Relaxed crystal structures

Rb2RuBr4F2 (I4/mmm), relaxed in r2SCAN+rVV10:
{"group": "I4/mmm", "cell": {"a": 7.357, "c": 9.297}, "sites": [["Rb", "4d", 0, 0.5, 0.25], ["Ru", "2a", 0, 0, 0], ["Br", "8h", 0.2413, 0.2413, 0], ["F", "4e", 0, 0, 0.2026]]}

RbRu2O5(OH) (Cm), relaxed in r2SCAN+rVV10:
{"group": "Cm", "cell": {"a": 5.23, "b": 9.037, "c": 6.445, "beta": 101.69}, "sites": [["Ru", "4b", 0, 0.3281, 0], ["Rb", "2a", 0.1388, 0, 0.4677], ["O", "2a", 0.433, 0, 0.153], ["O", "4b", 0.8536, 0.1904, 0.1607], ["O", "2a", 0.6048, 0, 0.8151], ["O", "4b", 0.1537, 0.1882, 0.8316], ["H", "2a", 0.7925, 0, 0.825]]}

RbRu2O5(OH) (Imm2), relaxed in r2SCAN+rVV10:
{"group": "Imm2", "cell": {"a": 5.372, "b": 8.016, "c": 5.408}, "sites": [["Ru", "4d", 0, 0.2637, 0], ["Rb", "2b", 0, 0.5, 0.4981], ["O", "2a", 0, 0, 0.063], ["O", "2b", 0, 0.5, 0.9885], ["O", "8e", 0.2534, 0.2601, 0.2528], ["H", "2a", 0, 0, 0.2424]]}

RbRuO2 (I-42d), relaxed in r2SCAN:
{"group": "I-42d", "cell": {"a": 6.33, "c": 6.679}, "sites": [["Ru", "4a", 0, 0, 0], ["Rb", "4b", 0, 0, 0.5], ["O", "8d", 0.1266, 0.25, 0.125]]}

RbRu2O4F3 (Cm), relaxed in r2SCAN+rVV10:
{"group": "Cm", "cell": {"a": 5.682, "b": 9.524, "c": 5.159, "beta": 89.57}, "sites": [["Ru", "4b", 0, 0.1448, 0], ["Rb", "2a", 0.5124, 0, 0.5884], ["O", "2a", 0.015, 0, 0.7427], ["O", "2a", 0.8116, 0, 0.1518], ["O", "4b", 0.255, 0.2545, 0.8697], ["F", "2a", 0.2471, 0, 0.1402], ["F", "4b", 0.0045, 0.2459, 0.3187]]}

RbRu2O4F3 (C2), relaxed in r2SCAN+rVV10:
{"group": "C2", "cell": {"a": 9.884, "b": 4.993, "c": 5.865, "beta": 100.8}, "sites": [["Ru", "4c", 0.1411, 0, 0.0577], ["Rb", "2b", 0, 0.5759, 0.5], ["O", "4c", 0.239, 0.3094, 0.0981], ["O", "4c", -0.0094, 0.106, 0.2052], ["F", "2a", 0, 0.6775, 0], ["F", "4c", 0.2319, 0.84, 0.3443]]}

RbRu2O5Cl (Cm), relaxed in r2SCAN+rVV10:
{"group": "Cm", "cell": {"a": 5.299, "b": 9.363, "c": 6.215, "beta": 97.18}, "sites": [["Ru", "4b", 0, 0.3248, 0], ["Rb", "2a", 0.9023, 0, 0.5453], ["Cl", "2a", 0.3546, 0, 0.2535], ["O", "4b", 0.8299, 0.1888, 0.1645], ["O", "2a", 0.567, 0, 0.8592], ["O", "4b", 0.1663, 0.1977, 0.8318]]}

RbRu2O5F (Cm), relaxed in r2SCAN+rVV10:
{"group": "Cm", "cell": {"a": 5.265, "b": 9.025, "c": 6.054, "beta": 89.78}, "sites": [["Ru", "4b", 0, 0.3262, 0], ["Rb", "2a", 0.0251, 0, 0.4938], ["O", "2a", 0.394, 0, 0.1536], ["O", "4b", 0.8179, 0.1895, 0.1651], ["F", "2a", 0.6408, 0, 0.8048], ["O", "4b", 0.2063, 0.1955, 0.8209]]}
